Relaxed structures from a DFT study of an adlayer of NO on Si-terminated CoSi2(111)

They can include metastable forms and reference structures, such as a clean host or a free molecule. Learned potentials proposed many of the starting structures, and made any amorphous part.

A slab (Co36N13O13Si72), relaxed in rev-vdW-DF2 with the first 54 atoms held:
134
Lattice="11.3475 0 0 -5.6737 9.8272 0 0 0 27.5" pbc="T T F"
Si 0 2.184 6
Si 3.783 2.184 6
Si 7.565 2.184 6
Si -1.891 5.46 6
Si 1.891 5.46 6
Si 5.674 5.46 6
Si -3.782 8.735 6
Si 0 8.735 6
Si 3.783 8.735 6
Co 1.891 1.092 6.772
Co 5.674 1.092 6.772
Co 9.456 1.092 6.772
Co 0 4.368 6.772
Co 3.783 4.368 6.772
Co 7.565 4.368 6.772
Co -1.891 7.643 6.772
Co 1.891 7.643 6.772
Co 5.674 7.643 6.772
Si 0 0 7.544
Si 3.783 0 7.544
Si 7.565 0 7.544
Si -1.891 3.276 7.544
Si 1.891 3.276 7.544
Si 5.674 3.276 7.544
Si -3.783 6.552 7.544
Si 0 6.552 7.544
Si 3.783 6.552 7.544
Si 1.891 1.092 9.088
Si 5.674 1.092 9.088
Si 9.456 1.092 9.088
Si 0 4.368 9.088
Si 3.783 4.368 9.088
Si 7.565 4.368 9.088
Si -1.891 7.643 9.088
Si 1.891 7.643 9.088
Si 5.674 7.643 9.088
Co 0 0 9.861
Co 3.783 0 9.861
Co 7.565 0 9.861
Co -1.891 3.276 9.861
Co 1.891 3.276 9.861
Co 5.674 3.276 9.861
Co -3.783 6.552 9.861
Co 0 6.552 9.861
Co 3.783 6.552 9.861
Si 0 2.184 10.633
Si 3.783 2.184 10.633
Si 7.565 2.184 10.633
Si -1.891 5.46 10.633
Si 1.891 5.46 10.633
Si 5.674 5.46 10.633
Si -3.782 8.735 10.633
Si 0 8.735 10.633
Si 3.783 8.735 10.633
Si 5.695 3.325 12.148
Si 3.851 0.01 12.191
Si 7.552 0.009 12.193
Si 9.499 3.187 12.179
Si 1.877 3.254 12.183
Si 7.56 6.544 12.163
Si -0.073 6.555 12.178
Si 3.748 6.599 12.167
Si -5.595 9.817 12.194
Co 3.833 2.239 12.883
Co -1.979 5.352 12.937
Co 1.808 5.478 12.869
Co 5.641 5.513 12.933
Co 3.798 8.794 12.935
Co 7.546 2.204 12.956
Co -3.668 8.694 12.989
Co 0.079 2.123 13.112
Co 0.036 8.708 13.11
Si 3.726 4.429 13.619
Si 5.663 1.116 13.741
Si -0.046 4.359 13.708
Si 5.73 7.712 13.705
Si 2.02 1.041 13.783
Si 9.407 1.154 13.801
Si 7.44 4.356 13.795
Si -1.857 7.492 13.766
Si 1.973 7.642 13.805
Si 3.773 2.398 15.111
Si 1.738 5.436 15.111
Si -2.109 5.221 15.214
Si 5.577 5.602 15.197
Si 4.025 8.983 15.186
Si 7.449 2.236 15.281
Si -3.592 8.464 15.312
Si -0.156 8.775 15.336
Si -0.18 2.347 15.365
Co 3.584 4.521 15.919
Co 3.032 7.115 15.941
Co 5.704 7.785 16.023
Co 2.72 0.73 16.096
Co 9.273 1.184 16.137
Co -0.187 4.578 16.061
Co -1.599 7.218 16.12
Co 5.48 1.223 16.153
Co 7.313 4.465 16.278
N 0.988 1.389 16.506
Si 5.366 3.488 16.778
N 0.77 9.511 16.837
Si 2.459 8.965 17.1
Si -5.272 9.627 17.261
Si 2.116 3.687 17.387
Si 0.336 6.46 17.477
O 1.223 2.267 17.635
Si -3.159 6.232 17.622
N 1.959 7.288 17.62
Si -1.576 8.971 17.562
N 10.165 0.395 17.727
Si 4.142 6.302 17.708
N 5.338 1.958 17.793
N 9.065 2.155 17.837
Si -1.216 3.699 17.825
N 4.269 4.515 17.82
N 5.671 7.124 17.802
N 2.801 0.196 17.881
N 0.807 4.765 17.884
N 6.858 3.981 17.951
O 0.026 9.165 18.064
N -1.874 7.362 18.202
O 3.54 9.396 18.355
O 6.838 6.768 18.487
O -4.089 9.555 18.474
O 3.287 3.75 18.614
N -2.404 4.853 18.578
O 8.266 1.879 18.717
O 2.818 6.701 18.692
O -0.694 6.744 18.793
O 0.02 4.08 18.937
O 5.346 1.753 18.974
O 6.624 3.979 19.124
O -2.671 4.694 19.786

A slab (Co36N13O13Si72), relaxed in rev-vdW-DF2 with the first 54 atoms held:
134
Lattice="11.3475 0 0 -5.6737 9.8272 0 0 0 27.5" pbc="T T F"
Si 0 2.184 6
Si 3.783 2.184 6
Si 7.565 2.184 6
Si -1.891 5.46 6
Si 1.891 5.46 6
Si 5.674 5.46 6
Si -3.782 8.735 6
Si 0 8.735 6
Si 3.783 8.735 6
Co 1.891 1.092 6.772
Co 5.674 1.092 6.772
Co 9.456 1.092 6.772
Co 0 4.368 6.772
Co 3.783 4.368 6.772
Co 7.565 4.368 6.772
Co -1.891 7.643 6.772
Co 1.891 7.643 6.772
Co 5.674 7.643 6.772
Si 0 0 7.544
Si 3.783 0 7.544
Si 7.565 0 7.544
Si -1.891 3.276 7.544
Si 1.891 3.276 7.544
Si 5.674 3.276 7.544
Si -3.783 6.552 7.544
Si 0 6.552 7.544
Si 3.783 6.552 7.544
Si 1.891 1.092 9.088
Si 5.674 1.092 9.088
Si 9.456 1.092 9.088
Si 0 4.368 9.088
Si 3.783 4.368 9.088
Si 7.565 4.368 9.088
Si -1.891 7.643 9.088
Si 1.891 7.643 9.088
Si 5.674 7.643 9.088
Co 0 0 9.861
Co 3.783 0 9.861
Co 7.565 0 9.861
Co -1.891 3.276 9.861
Co 1.891 3.276 9.861
Co 5.674 3.276 9.861
Co -3.783 6.552 9.861
Co 0 6.552 9.861
Co 3.783 6.552 9.861
Si 0 2.184 10.633
Si 3.783 2.184 10.633
Si 7.565 2.184 10.633
Si -1.891 5.46 10.633
Si 1.891 5.46 10.633
Si 5.674 5.46 10.633
Si -3.782 8.735 10.633
Si 0 8.735 10.633
Si 3.783 8.735 10.633
Si 7.589 0.015 12.193
Si 3.868 0.056 12.203
Si 1.867 3.218 12.192
Si 9.487 3.17 12.188
Si 5.71 3.287 12.169
Si -0.056 6.584 12.169
Si 3.742 6.558 12.153
Si 7.533 6.563 12.169
Si -5.62 9.817 12.184
Co 1.795 5.434 12.846
Co 3.832 2.261 12.936
Co -1.993 5.378 12.892
Co 5.619 5.501 12.933
Co 3.828 8.739 12.935
Co -3.679 8.759 12.931
Co 7.577 2.182 13.001
Co 0.047 2.091 13.102
Co 0.066 8.791 13.117
Si -0.09 4.336 13.648
Si 3.705 4.443 13.68
Si -1.858 7.555 13.653
Si 1.978 7.598 13.715
Si 5.755 7.702 13.713
Si 2.013 1.086 13.822
Si 7.42 4.343 13.807
Si 9.406 1.043 13.861
Si 5.657 1.149 13.862
Si 1.63 5.395 15.066
Si 3.759 2.456 15.213
Si -2.167 5.288 15.181
Si 5.544 5.596 15.209
Si -3.533 8.606 15.218
Si 3.893 8.713 15.248
Si 7.49 2.191 15.342
Si -0.276 2.337 15.325
Si 0.268 8.485 15.396
Co -1.542 7.331 15.88
Co -0.28 4.538 15.956
Co 3.463 4.64 15.989
Co 2.29 7.308 15.993
Co 5.89 7.804 16.001
Co 2.589 0.824 16.166
Co 9.224 0.95 16.209
Co 7.301 4.447 16.212
Co 5.467 1.48 16.372
N 0.83 1.448 16.558
N 0.511 9.633 16.928
Si 5.397 3.725 17.017
Si 7.432 6.551 17.126
Si -5.505 9.665 17.267
Si 1.88 3.795 17.392
Si -1.898 8.952 17.388
Si 2.237 9.188 17.404
Si 0.009 6.565 17.496
Si -1.427 3.561 17.574
Si 3.669 6.3 17.59
O 1.023 2.353 17.667
N 5.224 7.12 17.663
N -2.363 7.256 17.732
N 9.476 1.823 17.819
N 8.15 4.029 17.819
N 0.506 4.859 17.849
N 2.595 0.233 17.95
N 4.095 4.568 17.928
N 1.604 7.45 17.864
N 5.372 2.111 18.026
O -0.367 9.196 18.049
O 6.27 6.579 18.443
O -4.301 9.638 18.501
O 3.078 3.753 18.611
O -1.363 6.568 18.553
N 4.513 8.924 18.579
O -0.417 4.175 18.796
O 2.526 6.712 18.762
O 7.632 3.816 18.924
O 9.114 1.564 19.035
N 7.844 0.153 19.201
O 5.236 1.811 19.171
O 4.63 8.928 19.759
O 2.329 9.48 20.247

A slab (Co36N13O13Si72), relaxed in rev-vdW-DF2 with the first 54 atoms held:
134
Lattice="11.3475 0 0 -5.6737 9.8272 0 0 0 27.5" pbc="T T F"
Si 0 2.184 6
Si 3.783 2.184 6
Si 7.565 2.184 6
Si -1.891 5.46 6
Si 1.891 5.46 6
Si 5.674 5.46 6
Si -3.782 8.735 6
Si 0 8.735 6
Si 3.783 8.735 6
Co 1.891 1.092 6.772
Co 5.674 1.092 6.772
Co 9.456 1.092 6.772
Co 0 4.368 6.772
Co 3.783 4.368 6.772
Co 7.565 4.368 6.772
Co -1.891 7.643 6.772
Co 1.891 7.643 6.772
Co 5.674 7.643 6.772
Si 0 0 7.544
Si 3.783 0 7.544
Si 7.565 0 7.544
Si -1.891 3.276 7.544
Si 1.891 3.276 7.544
Si 5.674 3.276 7.544
Si -3.783 6.552 7.544
Si 0 6.552 7.544
Si 3.783 6.552 7.544
Si 1.891 1.092 9.088
Si 5.674 1.092 9.088
Si 9.456 1.092 9.088
Si 0 4.368 9.088
Si 3.783 4.368 9.088
Si 7.565 4.368 9.088
Si -1.891 7.643 9.088
Si 1.891 7.643 9.088
Si 5.674 7.643 9.088
Co 0 0 9.861
Co 3.783 0 9.861
Co 7.565 0 9.861
Co -1.891 3.276 9.861
Co 1.891 3.276 9.861
Co 5.674 3.276 9.861
Co -3.783 6.552 9.861
Co 0 6.552 9.861
Co 3.783 6.552 9.861
Si 0 2.184 10.633
Si 3.783 2.184 10.633
Si 7.565 2.184 10.633
Si -1.891 5.46 10.633
Si 1.891 5.46 10.633
Si 5.674 5.46 10.633
Si -3.782 8.735 10.633
Si 0 8.735 10.633
Si 3.783 8.735 10.633
Si 5.697 3.331 12.143
Si 3.814 0.031 12.166
Si 9.501 3.186 12.173
Si 1.865 3.258 12.175
Si -3.77 6.548 12.158
Si -0.075 6.551 12.166
Si 3.781 6.588 12.167
Si -5.626 9.789 12.211
Si 1.902 9.783 12.201
Co 7.543 2.158 12.899
Co 3.812 2.276 12.864
Co -1.958 5.337 12.941
Co 1.8 5.474 12.86
Co 5.699 5.509 12.969
Co -3.679 8.7 13.001
Co 0.07 2.126 13.1
Co -0.02 8.71 13.07
Co 3.801 8.714 13.119
Si 3.746 4.475 13.592
Si 5.619 1.116 13.662
Si -0.026 4.369 13.715
Si -1.883 7.464 13.748
Si 2.017 1.056 13.764
Si 9.414 1.155 13.765
Si 7.487 4.299 13.764
Si 1.871 7.644 13.759
Si 5.761 7.695 13.774
Si 3.782 2.505 15.09
Si 1.798 5.479 15.1
Si 7.397 2.078 15.151
Si -2.075 5.161 15.223
Si 5.815 5.62 15.258
Si -3.547 8.454 15.343
Si -0.299 8.826 15.274
Si -0.12 2.399 15.361
Si 4.174 9.185 15.355
Co 3.056 7.3 15.774
Co 3.705 4.676 15.888
Co 2.769 0.759 16.015
Co 5.427 1.266 16.062
Co 9.273 1.36 16.131
Co -0.117 4.619 16.077
Co -1.59 7.168 16.098
Co 5.773 7.884 16.115
Co 7.466 4.088 16.269
N 1.089 1.469 16.489
N 0.661 9.543 16.7
Si 5.408 3.553 16.761
Si 2.377 9.174 16.997
Si 2.271 3.812 17.343
Si 0.414 6.508 17.434
Si -5.251 9.797 17.379
N 2.039 7.421 17.452
O 1.458 2.348 17.585
Si -3 6.04 17.643
Si 4.284 6.418 17.573
Si -1.566 8.808 17.577
N 5.154 1.99 17.69
N 2.874 0.119 17.754
N 9.936 1.776 17.832
N 4.446 4.643 17.844
N 7.6 3.378 17.861
Si -0.941 3.526 17.898
N 0.93 4.831 17.853
N 5.817 7.163 17.916
O 0.02 9.168 17.984
N -1.817 7.245 18.314
O 6.913 6.43 18.421
O 10.757 0.825 18.479
O 2.969 6.945 18.515
O -3.96 9.564 18.458
O 3.399 3.949 18.607
N -2.265 4.643 18.628
N 8.12 0.282 18.835
O 4.967 1.676 18.839
O -0.565 6.705 18.812
O 7.352 2.828 18.87
O 0.25 4.114 18.963
O 3.001 9.619 19.733
O -2.44 4.554 19.858

A slab (Co36N14O14Si72), relaxed in rev-vdW-DF2 with the first 54 atoms held:
136
Lattice="11.3475 0 0 -5.6737 9.8272 0 0 0 27.5" pbc="T T F"
Si 0 2.184 6
Si 3.783 2.184 6
Si 7.565 2.184 6
Si -1.891 5.46 6
Si 1.891 5.46 6
Si 5.674 5.46 6
Si -3.782 8.735 6
Si 0 8.735 6
Si 3.783 8.735 6
Co 1.891 1.092 6.772
Co 5.674 1.092 6.772
Co 9.456 1.092 6.772
Co 0 4.368 6.772
Co 3.783 4.368 6.772
Co 7.565 4.368 6.772
Co -1.891 7.643 6.772
Co 1.891 7.643 6.772
Co 5.674 7.643 6.772
Si 0 0 7.544
Si 3.783 0 7.544
Si 7.565 0 7.544
Si -1.891 3.276 7.544
Si 1.891 3.276 7.544
Si 5.674 3.276 7.544
Si -3.783 6.552 7.544
Si 0 6.552 7.544
Si 3.783 6.552 7.544
Si 1.891 1.092 9.088
Si 5.674 1.092 9.088
Si 9.456 1.092 9.088
Si 0 4.368 9.088
Si 3.783 4.368 9.088
Si 7.565 4.368 9.088
Si -1.891 7.643 9.088
Si 1.891 7.643 9.088
Si 5.674 7.643 9.088
Co 0 0 9.861
Co 3.783 0 9.861
Co 7.565 0 9.861
Co -1.891 3.276 9.861
Co 1.891 3.276 9.861
Co 5.674 3.276 9.861
Co -3.783 6.552 9.861
Co 0 6.552 9.861
Co 3.783 6.552 9.861
Si 0 2.184 10.633
Si 3.783 2.184 10.633
Si 7.565 2.184 10.633
Si -1.891 5.46 10.633
Si 1.891 5.46 10.633
Si 5.674 5.46 10.633
Si -3.782 8.735 10.633
Si 0 8.735 10.633
Si 3.783 8.735 10.633
Si 7.598 0.005 12.185
Si 5.671 3.242 12.178
Si 9.475 3.238 12.182
Si 1.874 3.261 12.172
Si -0.001 6.548 12.173
Si -3.775 6.58 12.179
Si 3.823 6.559 12.176
Si -1.884 9.813 12.172
Si 5.67 9.815 12.176
Co -1.911 5.439 12.945
Co 5.72 5.442 12.926
Co 1.908 5.471 12.895
Co 0.029 8.736 12.947
Co 0.007 2.134 13.013
Co 3.736 2.147 12.97
Co 7.583 2.179 12.979
Co 3.806 8.733 12.963
Co -3.79 8.776 13.004
Si 0.019 4.367 13.629
Si 3.795 4.367 13.613
Si -1.878 7.648 13.635
Si 5.671 1.096 13.666
Si 1.91 7.643 13.721
Si 9.451 1.066 13.823
Si 7.574 4.347 13.781
Si 5.679 7.627 13.756
Si 1.859 1.093 13.861
Si 5.68 5.432 15.192
Si -1.913 5.466 15.222
Si 1.912 5.484 15.17
Si 0.066 8.727 15.24
Si -0.047 2.192 15.338
Si 3.689 2.199 15.253
Si 7.587 2.213 15.272
Si -3.812 8.748 15.307
Si 3.806 8.7 15.271
Co 5.629 1.142 15.921
Co 0.013 4.382 15.877
Co 3.786 4.388 15.884
Co -1.867 7.667 15.877
Co 1.929 7.637 16.104
Co 5.722 7.571 16.108
Co 9.427 1.076 16.24
Co 7.618 4.345 16.263
Co 1.859 1.117 16.507
Si -0.011 6.544 16.611
Si -1.802 9.77 16.617
Si 7.477 0.003 16.675
Si 5.478 3.234 16.729
Si -3.687 6.585 16.667
Si 1.894 3.518 16.775
Si 5.576 9.681 16.811
Si -1.646 3.904 17.222
Si 3.784 5.736 17.548
N 2.668 7.245 17.735
N 9.363 2.167 17.77
N 6.876 3.957 17.845
N 5.195 6.839 17.851
N 1.984 1.138 18.181
N 6.5 0.058 18.257
N 4.748 2.464 18.332
N -1.071 9.46 18.271
N -0.391 6.358 18.4
N -3.003 6.525 18.358
N 1.948 4.01 18.588
N 5.22 9.364 18.654
N -1.607 5.001 18.765
O 2.695 7.824 18.812
O 9.075 1.902 18.93
O 5.237 7.5 18.948
O 7.002 3.887 19.041
N 2.999 4.926 19.027
O 2.051 1.119 19.339
O 6.707 0.396 19.377
O 5.167 2.422 19.436
O 1.104 3.677 19.431
O -0.095 6.875 19.432
O -3.2 7.044 19.414
O -1.38 9.462 19.421
O 10.956 0.171 19.642
O -1.681 4.901 19.947
O 2.964 5.314 20.193

A slab (Co36N14O14Si72), relaxed in rev-vdW-DF2 with the first 54 atoms held:
136
Lattice="11.3475 0 0 -5.6737 9.8272 0 0 0 27.5" pbc="T T F"
Si 0 2.184 6
Si 3.783 2.184 6
Si 7.565 2.184 6
Si -1.891 5.46 6
Si 1.891 5.46 6
Si 5.674 5.46 6
Si -3.782 8.735 6
Si 0 8.735 6
Si 3.783 8.735 6
Co 1.891 1.092 6.772
Co 5.674 1.092 6.772
Co 9.456 1.092 6.772
Co 0 4.368 6.772
Co 3.783 4.368 6.772
Co 7.565 4.368 6.772
Co -1.891 7.643 6.772
Co 1.891 7.643 6.772
Co 5.674 7.643 6.772
Si 0 0 7.544
Si 3.783 0 7.544
Si 7.565 0 7.544
Si -1.891 3.276 7.544
Si 1.891 3.276 7.544
Si 5.674 3.276 7.544
Si -3.783 6.552 7.544
Si 0 6.552 7.544
Si 3.783 6.552 7.544
Si 1.891 1.092 9.088
Si 5.674 1.092 9.088
Si 9.456 1.092 9.088
Si 0 4.368 9.088
Si 3.783 4.368 9.088
Si 7.565 4.368 9.088
Si -1.891 7.643 9.088
Si 1.891 7.643 9.088
Si 5.674 7.643 9.088
Co 0 0 9.861
Co 3.783 0 9.861
Co 7.565 0 9.861
Co -1.891 3.276 9.861
Co 1.891 3.276 9.861
Co 5.674 3.276 9.861
Co -3.783 6.552 9.861
Co 0 6.552 9.861
Co 3.783 6.552 9.861
Si 0 2.184 10.633
Si 3.783 2.184 10.633
Si 7.565 2.184 10.633
Si -1.891 5.46 10.633
Si 1.891 5.46 10.633
Si 5.674 5.46 10.633
Si -3.782 8.735 10.633
Si 0 8.735 10.633
Si 3.783 8.735 10.633
Si 11.328 0.018 12.181
Si -1.878 3.303 12.171
Si 1.894 3.295 12.179
Si 5.678 3.284 12.165
Si 0.027 6.506 12.163
Si 3.766 6.524 12.175
Si -3.752 6.555 12.177
Si -1.87 9.809 12.171
Si 1.878 9.811 12.159
Co 3.779 2.184 12.938
Co 7.577 2.191 12.921
Co 5.686 5.465 12.929
Co -3.787 8.759 12.928
Co -0.001 2.226 12.985
Co -1.856 5.47 13.012
Co 0.017 8.663 12.989
Co 3.742 8.714 12.968
Co 1.897 5.438 13.106
Si 5.681 1.084 13.588
Si 5.674 7.652 13.638
Si 1.889 1.123 13.713
Si 9.453 1.095 13.65
Si 7.561 4.37 13.72
Si -1.933 7.668 13.742
Si -0.007 4.37 13.825
Si 3.848 4.35 13.753
Si 1.897 7.618 13.759
Si 3.824 2.158 15.224
Si 7.542 2.239 15.201
Si 5.742 5.503 15.206
Si 0.007 8.673 15.238
Si 3.719 8.717 15.241
Si -3.795 8.8 15.186
Si -0.019 2.2 15.273
Si -1.958 5.506 15.255
Si 2.03 5.389 15.368
Co 5.71 1.006 15.819
Co 9.42 1.096 15.915
Co 5.632 7.697 15.915
Co 1.88 1.149 16.075
Co 7.573 4.419 16.11
Co 3.982 4.282 16.16
Co -1.964 7.722 16.231
Co -0.023 4.319 16.499
Si -0.058 6.524 16.547
Co 1.906 7.54 16.481
Si 7.576 0.056 16.596
Si 3.816 0.132 16.673
Si 9.302 3.152 16.742
Si 2.036 3.258 16.721
Si 5.557 9.799 16.673
Si 5.825 3.047 16.772
Si 3.952 6.611 16.842
Si -3.969 7.119 17.073
N 7.619 5.399 17.68
N -1.165 7.234 17.804
N 1.273 0.485 17.856
N 4.072 5.103 17.917
N 7.024 0.594 18.241
N -0.155 4.306 18.179
N 1.727 7.347 18.159
N 4.131 1.012 18.316
N 4.502 9.802 18.27
N 8.705 2.734 18.41
N 2.573 3.959 18.443
N -4.02 8.343 18.442
N 6.639 2.477 18.487
N 4.221 7.611 18.551
O 4.909 4.937 18.807
O 7.969 5.159 18.832
O 1.214 1.023 18.946
O -1.299 7.257 19.012
O 1.524 6.978 19.247
O 6.797 0.051 19.285
O 10.379 0.48 19.325
O -0.249 4.33 19.337
O 4.363 0.531 19.385
O 2.942 3.365 19.401
O 9.09 2.584 19.526
O 6.384 2.582 19.634
O 4.698 7.266 19.564
O -4.116 8.383 19.624

A slab (Co36N14O14Si72), relaxed in rev-vdW-DF2 with the first 54 atoms held:
136
Lattice="11.3475 0 0 -5.6737 9.8272 0 0 0 27.5" pbc="T T F"
Si 0 2.184 6
Si 3.783 2.184 6
Si 7.565 2.184 6
Si -1.891 5.46 6
Si 1.891 5.46 6
Si 5.674 5.46 6
Si -3.782 8.735 6
Si 0 8.735 6
Si 3.783 8.735 6
Co 1.891 1.092 6.772
Co 5.674 1.092 6.772
Co 9.456 1.092 6.772
Co 0 4.368 6.772
Co 3.783 4.368 6.772
Co 7.565 4.368 6.772
Co -1.891 7.643 6.772
Co 1.891 7.643 6.772
Co 5.674 7.643 6.772
Si 0 0 7.544
Si 3.783 0 7.544
Si 7.565 0 7.544
Si -1.891 3.276 7.544
Si 1.891 3.276 7.544
Si 5.674 3.276 7.544
Si -3.783 6.552 7.544
Si 0 6.552 7.544
Si 3.783 6.552 7.544
Si 1.891 1.092 9.088
Si 5.674 1.092 9.088
Si 9.456 1.092 9.088
Si 0 4.368 9.088
Si 3.783 4.368 9.088
Si 7.565 4.368 9.088
Si -1.891 7.643 9.088
Si 1.891 7.643 9.088
Si 5.674 7.643 9.088
Co 0 0 9.861
Co 3.783 0 9.861
Co 7.565 0 9.861
Co -1.891 3.276 9.861
Co 1.891 3.276 9.861
Co 5.674 3.276 9.861
Co -3.783 6.552 9.861
Co 0 6.552 9.861
Co 3.783 6.552 9.861
Si 0 2.184 10.633
Si 3.783 2.184 10.633
Si 7.565 2.184 10.633
Si -1.891 5.46 10.633
Si 1.891 5.46 10.633
Si 5.674 5.46 10.633
Si -3.782 8.735 10.633
Si 0 8.735 10.633
Si 3.783 8.735 10.633
Si 7.599 0.005 12.185
Si 5.672 3.241 12.177
Si 9.476 3.237 12.182
Si 1.875 3.26 12.172
Si -0.001 6.547 12.173
Si -3.775 6.58 12.179
Si 3.824 6.559 12.176
Si -1.883 9.812 12.172
Si 5.67 9.815 12.176
Co -1.91 5.438 12.944
Co 5.721 5.442 12.926
Co 1.909 5.471 12.895
Co 0.03 8.735 12.947
Co 0.007 2.133 13.013
Co 3.736 2.147 12.97
Co 7.583 2.178 12.979
Co 3.807 8.732 12.963
Co -3.789 8.775 13.003
Si 0.019 4.366 13.628
Si 3.796 4.366 13.612
Si -1.877 7.647 13.634
Si 5.671 1.095 13.666
Si 1.911 7.642 13.722
Si 9.452 1.065 13.822
Si 7.574 4.346 13.781
Si 5.68 7.626 13.757
Si 1.86 1.092 13.861
Si 5.681 5.432 15.192
Si -1.911 5.465 15.222
Si 1.913 5.483 15.17
Si 0.068 8.726 15.24
Si -0.046 2.191 15.339
Si 3.691 2.198 15.253
Si 7.588 2.212 15.272
Si -3.81 8.747 15.307
Si 3.808 8.7 15.272
Co 5.63 1.141 15.922
Co 0.015 4.381 15.876
Co 3.787 4.387 15.883
Co -1.865 7.665 15.876
Co 1.931 7.636 16.105
Co 5.724 7.57 16.109
Co 9.428 1.075 16.239
Co 7.62 4.344 16.263
Co 1.862 1.116 16.506
Si -0.01 6.543 16.61
Si -1.8 9.768 16.617
Si 7.479 0.002 16.675
Si 5.479 3.233 16.729
Si -3.684 6.584 16.667
Si 1.895 3.517 16.775
Si 5.578 9.681 16.813
Si -1.645 3.904 17.222
Si 3.786 5.734 17.547
N 2.673 7.244 17.735
N 9.364 2.167 17.769
N 6.879 3.956 17.845
N 5.198 6.836 17.852
N 1.988 1.137 18.18
N 6.503 0.057 18.257
N 4.749 2.465 18.332
N -1.068 9.459 18.271
N -0.386 6.355 18.401
N -2.998 6.525 18.357
N 1.95 4.01 18.588
N 5.22 9.368 18.654
N -1.602 4.999 18.765
O 2.705 7.827 18.81
O 9.074 1.903 18.929
O 5.243 7.494 18.949
O 7.005 3.884 19.041
N 3.002 4.925 19.027
O 2.053 1.118 19.338
O 6.71 0.395 19.377
O 5.168 2.422 19.435
O 1.108 3.675 19.432
O -0.091 6.874 19.432
O -3.195 7.044 19.414
O -1.377 9.461 19.421
O 10.96 0.175 19.641
O -1.677 4.899 19.947
O 2.968 5.312 20.192

A slab (Co36N14O14Si72), relaxed in rev-vdW-DF2 with the first 54 atoms held:
136
Lattice="11.3475 0 0 -5.6737 9.8272 0 0 0 27.5" pbc="T T F"
Si 0 2.184 6
Si 3.783 2.184 6
Si 7.565 2.184 6
Si -1.891 5.46 6
Si 1.891 5.46 6
Si 5.674 5.46 6
Si -3.782 8.735 6
Si 0 8.735 6
Si 3.783 8.735 6
Co 1.891 1.092 6.772
Co 5.674 1.092 6.772
Co 9.456 1.092 6.772
Co 0 4.368 6.772
Co 3.783 4.368 6.772
Co 7.565 4.368 6.772
Co -1.891 7.643 6.772
Co 1.891 7.643 6.772
Co 5.674 7.643 6.772
Si 0 0 7.544
Si 3.783 0 7.544
Si 7.565 0 7.544
Si -1.891 3.276 7.544
Si 1.891 3.276 7.544
Si 5.674 3.276 7.544
Si -3.783 6.552 7.544
Si 0 6.552 7.544
Si 3.783 6.552 7.544
Si 1.891 1.092 9.088
Si 5.674 1.092 9.088
Si 9.456 1.092 9.088
Si 0 4.368 9.088
Si 3.783 4.368 9.088
Si 7.565 4.368 9.088
Si -1.891 7.643 9.088
Si 1.891 7.643 9.088
Si 5.674 7.643 9.088
Co 0 0 9.861
Co 3.783 0 9.861
Co 7.565 0 9.861
Co -1.891 3.276 9.861
Co 1.891 3.276 9.861
Co 5.674 3.276 9.861
Co -3.783 6.552 9.861
Co 0 6.552 9.861
Co 3.783 6.552 9.861
Si 0 2.184 10.633
Si 3.783 2.184 10.633
Si 7.565 2.184 10.633
Si -1.891 5.46 10.633
Si 1.891 5.46 10.633
Si 5.674 5.46 10.633
Si -3.782 8.735 10.633
Si 0 8.735 10.633
Si 3.783 8.735 10.633
Si 7.566 0.013 12.171
Si 11.334 0.004 12.177
Si -1.886 3.285 12.179
Si 1.9 3.274 12.178
Si 5.692 3.261 12.173
Si -3.747 6.544 12.173
Si 0.008 6.549 12.172
Si 3.772 6.505 12.174
Si -1.858 9.799 12.181
Co 3.798 2.154 12.904
Co 5.706 5.442 12.93
Co -3.779 8.747 12.921
Co 3.754 8.693 12.927
Co 0.004 2.208 12.969
Co 7.57 2.206 12.995
Co 1.859 5.441 13.023
Co -1.855 5.454 12.994
Co 0.045 8.724 12.997
Si 5.68 7.631 13.644
Si 1.899 1.106 13.716
Si 5.671 1.099 13.734
Si 9.454 1.066 13.658
Si 3.809 4.338 13.653
Si -1.901 7.669 13.692
Si -0.011 4.351 13.837
Si 7.582 4.382 13.777
Si 1.89 7.611 13.772
Si -0.053 2.12 15.243
Si 3.795 2.138 15.199
Si 5.708 5.447 15.221
Si -1.903 5.493 15.249
Si 3.754 8.644 15.177
Si -3.854 8.806 15.202
Si 7.519 2.216 15.285
Si 1.904 5.447 15.301
Si 0.039 8.753 15.271
Co 9.418 1.003 15.934
Co 3.817 4.278 15.917
Co 5.653 7.631 15.925
Co -1.899 7.717 15.971
Co 5.626 1.115 16.098
Co 1.869 1.152 16.082
Co 7.642 4.424 16.246
Co -0.069 4.323 16.442
Co 1.952 7.551 16.353
Si 1.954 3.291 16.603
Si 3.723 0.036 16.712
Si -0.147 6.584 16.748
Si 1.963 9.811 16.666
Si 9.341 3.039 16.793
Si -3.811 6.833 16.779
Si 5.758 3.348 16.989
Si 5.168 9.477 17.129
Si 4.007 6.817 17.173
N 0.879 0.771 17.61
N 4.038 5.054 17.614
N 6.438 0.62 17.876
N 7.686 5.232 17.855
N 1.281 7.219 17.963
N -0.153 4.175 18.129
O 5.14 4.527 18.235
N 2.702 3.888 18.346
N -1.258 6.503 18.282
N -3.779 7.898 18.326
N 8.708 2.568 18.441
N 6.593 2.324 18.535
N 3.923 0.097 18.566
O 0.947 1.34 18.697
N 4.527 8.934 18.808
O 0.171 9.723 18.754
N 4.208 7.565 18.881
O 7.65 5.14 19.049
O 3.23 3.185 19.133
O 1.29 7.229 19.152
O -0.112 4.104 19.29
O -1.122 6.921 19.386
O -3.713 7.654 19.479
O 3.379 0.087 19.603
O 9.055 2.552 19.576
O 6.372 2.358 19.693
O 4.425 9.649 19.816
O 3.875 7.058 19.957
